Relaxed crystal structures

PdSeBr2 (P-1), relaxed in r2SCAN+rVV10:
{"group": "P-1", "cell": {"a": 4.02, "b": 6.687, "c": 8.221, "alpha": 69.68, "beta": 80.45, "gamma": 81.22}, "sites": [["Pd", "2i", 0.2401, 0.2447, -0.002], ["Se", "2i", 0.3448, 0.0034, 0.8312], ["Br", "2i", 0.1384, 0.467, 0.199], ["Br", "2i", 0.3225, 0.7965, 0.4277]]}

Zn3Se2Br2 (P-4m2), relaxed in r2SCAN+rVV10:
{"group": "P-4m2", "cell": {"a": 3.942, "c": 11.281}, "sites": [["Zn", "1a", 0, 0, 0], ["Zn", "2f", 0.5, 0.5, 0.2519], ["Se", "2g", 0, 0.5, 0.1266], ["Br", "2g", 0, 0.5, 0.6206]]}

Hg3Se2Br2 (P-4m2), relaxed in r2SCAN+rVV10:
{"group": "P-4m2", "cell": {"a": 4.311, "c": 11.554}, "sites": [["Hg", "1a", 0, 0, 0], ["Hg", "2f", 0.5, 0.5, 0.2656], ["Se", "2g", 0, 0.5, 0.1342], ["Br", "2g", 0, 0.5, 0.5975]]}

HgZn2Se2Br2 (P-4m2), relaxed in r2SCAN+rVV10:
{"group": "P-4m2", "cell": {"a": 4.031, "c": 11.554}, "sites": [["Hg", "1a", 0, 0, 0], ["Zn", "2f", 0.5, 0.5, 0.2646], ["Se", "2g", 0, 0.5, 0.1472], ["Br", "2g", 0, 0.5, 0.6142]]}

In3AsSe2Br2 (Imm2), relaxed in r2SCAN+rVV10:
{"group": "Imm2", "cell": {"a": 4.168, "b": 20.278, "c": 5.823}, "sites": [["In", "2a", 0, 0, 0], ["In", "4d", 0, 0.608, 1.0141], ["As", "2b", 0, 0.5, 0.768], ["Se", "4d", 0, 0.1143, 0.7906], ["Br", "4d", 0, 0.7041, 0.7487]]}

Cd3Se2Br2 (P-4m2), relaxed in r2SCAN+rVV10:
{"group": "P-4m2", "cell": {"a": 4.269, "c": 11.626}, "sites": [["Cd", "1a", 0, 0, 0], ["Cd", "2f", 0.5, 0.5, 0.2651], ["Se", "2g", 0, 0.5, 0.1331], ["Br", "2g", 0, 0.5, 0.6026]]}

Zn7Se5Br4 (I-4m2), relaxed in r2SCAN+rVV10:
{"group": "I-4m2", "cell": {"a": 3.945, "c": 50.821}, "sites": [["Zn", "4f", 0, 0.5, 0.0281], ["Zn", "4f", 0, 0.5, 0.9157], ["Zn", "4f", 0, 0.5, 0.1401], ["Zn", "2c", 0, 0.5, 0.25], ["Se", "2a", 0, 0, 0], ["Se", "4e", 0, 0, 0.5562], ["Se", "4e", 0, 0, 0.1124], ["Br", "4e", 0, 0, 0.6684], ["Br", "4e", 0, 0, 0.222]]}

Cu3In3Se4Br4 (P-4), relaxed in r2SCAN:
{"group": "P-4", "cell": {"a": 5.761, "c": 11.716}, "sites": [["Cu", "1a", 0, 0, 0], ["In", "1c", 0.5, 0.5, 0], ["Cu", "2g", 0, 0.5, 0.2462], ["In", "2g", 0, 0.5, 0.7511], ["Se", "4h", 0.2199, 0.2495, 0.1253], ["Br", "4h", 0.757, 0.2587, 0.3759]]}

Cu3Ga3Se4Br4 (P-4), relaxed in r2SCAN:
{"group": "P-4", "cell": {"a": 5.574, "c": 11.346}, "sites": [["Cu", "1a", 0, 0, 0], ["Ga", "1c", 0.5, 0.5, 0], ["Cu", "2g", 0, 0.5, 0.2438], ["Ga", "2g", 0, 0.5, 0.7585], ["Se", "4h", 0.2436, 0.2508, 0.1228], ["Br", "4h", 0.7449, 0.2353, 0.3692]]}

Cu3In3Se4Br4 (P-4), relaxed in r2SCAN+rVV10:
{"group": "P-4", "cell": {"a": 5.723, "c": 11.392}, "sites": [["Cu", "1a", 0, 0, 0], ["In", "1c", 0.5, 0.5, 0], ["Cu", "2g", 0, 0.5, 0.2542], ["In", "2g", 0, 0.5, 0.7451], ["Se", "4h", 0.2185, 0.2501, 0.1287], ["Br", "4h", 0.7573, 0.2589, 0.3861]]}
